Relaxed surfaces of Ca6Al7O16 (I-43d)

Miller indices refer to the conventional cell with roughly a = 12.0 Å. A slab's termination, or an adsorbate's site, needn't be the most stable one. Unless it was free, the lattice is the bulk crystal's, which may come from another functional.

A (100) slab with C added as an adsorbate (28 Al, 1 C, 24 Ca and 64 O atoms), relaxed in RPBE with the first 83 atoms held:
117
Lattice="12.2218 0 0 0 12.2218 0 0 0 27.0783" pbc="T T F"
Ca 6.111 9.166 6.323
O 3.833 8.86 6.543
O 8.389 9.472 6.543
O 1.9 6.533 6.958
O 10.322 11.8 6.958
O 6.844 7.084 7.052
O 5.377 11.249 7.052
O 6.906 1.788 7.274
O 5.316 4.323 7.274
Ca 8.914 7.589 7.556
Al 3.116 7.691 7.6
Al 9.106 10.642 7.6
Ca 3.307 10.744 7.556
Al 11.742 0.147 7.727
Ca 8.965 1.624 7.691
Ca 3.257 4.487 7.691
Al 0.48 5.964 7.727
Al 6.367 0.23 7.827
Al 5.854 5.881 7.827
O 11.476 1.809 8.12
O 0.746 4.302 8.12
O 4.243 6.589 8.432
O 11.434 6.901 8.405
O 0.788 11.432 8.405
O 7.978 11.744 8.432
O 2.314 8.678 8.899
O 9.908 9.655 8.899
Ca 0 9.166 8.977
Al 0 3.055 9.117
Ca 6.111 3.055 9.315
O 5.678 0.678 9.458
O 6.544 5.433 9.458
O 8.363 2.253 9.877
O 3.858 3.858 9.877
O 8.733 7.333 10.002
O 3.488 11 10.002
O 1.222 2.377 10.247
O 11 3.734 10.247
Al 9.375 8.957 10.471
Al 2.846 9.375 10.471
Ca 1.364 0 10.68
Al 4.583 0 10.68
Ca 7.802 0 10.68
Ca 4.42 6.111 10.68
Al 7.639 6.111 10.68
Ca 10.858 6.111 10.68
Al 2.846 2.846 10.889
Al 9.375 3.265 10.889
O 11 8.488 11.113
O 1.222 9.844 11.113
O 3.488 1.222 11.358
O 8.733 4.889 11.358
O 3.858 8.363 11.483
O 8.363 9.969 11.483
O 6.544 6.789 11.902
O 5.678 11.544 11.902
Ca 6.111 9.166 12.044
Al 0 9.166 12.207
Ca 0 3.055 12.371
O 9.844 2.622 12.513
O 2.377 3.488 12.513
O 0.803 0.803 12.932
O 11.419 5.308 12.932
O 7.944 0.433 13.057
O 4.277 5.678 13.057
O 0.678 7.944 13.302
O 11.544 10.388 13.302
Al 5.902 6.32 13.526
Al 6.32 12.013 13.526
Ca 3.055 1.364 13.735
Al 9.166 1.528 13.735
Al 3.055 4.583 13.735
Ca 9.166 4.747 13.735
Ca 3.055 7.802 13.735
Ca 9.166 10.531 13.735
Al 0.209 6.32 13.944
Al 12.013 12.013 13.944
O 5.433 7.944 14.168
O 6.789 10.388 14.168
O 10.388 0.433 14.413
O 1.833 5.678 14.413
O 5.308 0.803 14.538
O 6.914 5.308 14.538
O 8.496 2.746 14.837
O 3.799 3.469 14.895
Ca 6.137 2.965 15.163
Al 6.097 9.178 15.294
Ca 12.197 9.203 15.431
O 0.713 11.423 15.372
O 11.698 6.837 15.498
O 9.961 9.824 15.862
O 9.508 5.009 16.012
O 2.252 8.35 16.024
O 2.653 1.233 16.086
O 4.785 9.901 16.213
O 7.317 8.379 16.295
Al 8.977 3.31 16.516
Al 3.332 2.829 16.573
Ca 7.546 5.996 16.682
Al 8.971 8.726 16.71
Al 3.13 9.684 16.666
Ca 5.051 0.043 16.768
Al 1.461 0.058 16.797
Al 10.716 6.074 16.826
Ca 1.562 5.943 16.854
Ca 10.16 0.39 17.106
O 10.325 2.562 17.24
C 7.493 0.591 17.331
O 4.957 2.455 17.259
O 7.39 3.786 17.297
O 2.211 3.894 17.354
O 9.541 7.29 17.472
O 2.579 11.047 17.517
O 0.196 0.742 17.77
O 11.917 5.353 17.844
Al 6.667 2.216 17.922
Ca 0.114 3.034 18.022

A (110) slab (28 Al, 24 Ca and 64 O atoms), relaxed in r2SCAN with the first 58 atoms held:
116
Lattice="10.3885 0 0 -3.4628 9.7944 0 0 0 31.8111" pbc="T T F"
O -1.323 4.089 11.751
Al -0.866 2.449 12.126
Ca 0.956 5.025 12.126
Ca 4.238 9.666 12.126
O 0.834 2.564 12.501
O 5.603 6.238 12.674
Ca 4.419 4.221 13.075
O -0.458 6.698 13.124
Al 4.329 0.612 13.186
O 3.401 2.087 13.273
Ca 7.882 5.445 13.297
O 8.596 1.787 13.447
O 6.028 0.879 13.474
Al 1.849 2.615 13.958
O 2.14 4.364 14.073
Al 7.044 2.115 14.246
O 6.468 3.744 14.246
Al 5.312 7.012 14.246
O 4.736 8.642 14.246
O 0.408 9.262 14.42
Al 0.118 7.513 14.535
O 4.297 5.776 15.019
O 6.864 6.684 15.046
Ca 9.613 0.548 15.196
O 1.67 6.984 15.22
Al 2.597 5.509 15.307
O 1.273 1.801 15.369
Ca 2.688 9.118 15.418
O 7.334 1.341 15.819
O -0.898 7.462 15.992
Ca 2.688 0.128 16.367
Ca 5.969 4.769 16.367
Al -2.597 7.346 16.367
O -3.055 8.987 16.742
O 2.282 4.913 16.915
Ca 0.775 3.125 17.316
Al 7.791 1.836 17.427
O 1.273 9.147 17.365
O 9.491 1.454 17.515
Ca 0.775 6.798 17.538
O 7.476 3.528 17.715
O 7.476 6.251 17.688
Al 0.118 0.167 18.199
O 1.67 1.024 18.314
O -0.357 4.897 18.488
Al 3.109 4.897 18.488
O 4.837 4.897 18.488
Al 8.303 4.897 18.488
O 6.864 1.024 18.661
Al 5.312 0.167 18.776
O 2.282 3.528 19.26
O 2.282 6.251 19.287
Ca 5.969 6.798 19.437
O 4.297 1.454 19.461
Al 2.597 1.836 19.548
O 6.468 9.147 19.61
Ca 5.969 3.125 19.659
O 7.476 4.913 20.06
O 6.045 2.42 7.637
Al 4.336 2.32 7.877
Ca 6.2 4.572 8.054
Ca -1.011 9.525 8.075
O 3.948 3.96 8.364
O 5.665 9.7 8.45
Ca 7.791 1.753 8.844
Al 0.799 6.685 8.813
Ca 4.152 8.118 8.981
O 8.004 4.032 9.104
O 2.516 6.42 9.11
O 3.923 1.259 9.241
O 0.531 8.376 9.326
Al 3.528 5.074 9.631
O 5.117 5.962 9.75
O -2.132 9.753 10.042
Al 6.508 9.755 9.965
O -0.074 5.862 10.145
Al 1.346 9.76 10.055
O 3.067 9.767 10.124
Al -1.63 5.012 10.271
O 9.22 1.325 10.837
Ca 2.489 1.92 10.917
O 5.729 8.409 10.874
O 7.748 6.318 10.991
Al 6.047 6.706 11.033
O 3.021 4.297 11.137
Ca -0.958 7.954 11.134
O 0.507 9.779 11.62
O 2.152 8.983 20.213
Ca 7.885 0.012 20.575
Ca 0.724 4.832 20.6
Al 2.606 7.342 20.61
O 4.325 7.511 20.865
O 2.078 1.215 21.088
O 6.568 1.788 21.615
Al 7.806 5.556 21.685
O 6.823 6.985 21.737
Ca -2.266 8.972 21.758
O -0.906 5.928 21.928
O 1.756 6.525 21.861
Ca 4.346 0.721 21.954
O 0.831 3.565 22.442
Al 5.216 7.376 22.436
O -0.183 8.615 22.529
Al 1.812 2.143 22.608
O 5.454 9.161 22.708
Al 0.314 6.98 22.814
Al 7.283 2.664 22.867
O 7.503 4.333 22.891
O 3.42 2.566 23.068
O 0.798 0.888 23.424
Al 9.518 0.716 23.535
Ca 2.747 5.077 23.525
O 4.473 6.331 23.509
Ca -0.673 4.373 23.831
O 8.484 2.015 23.92
O 0.635 6.018 24.234
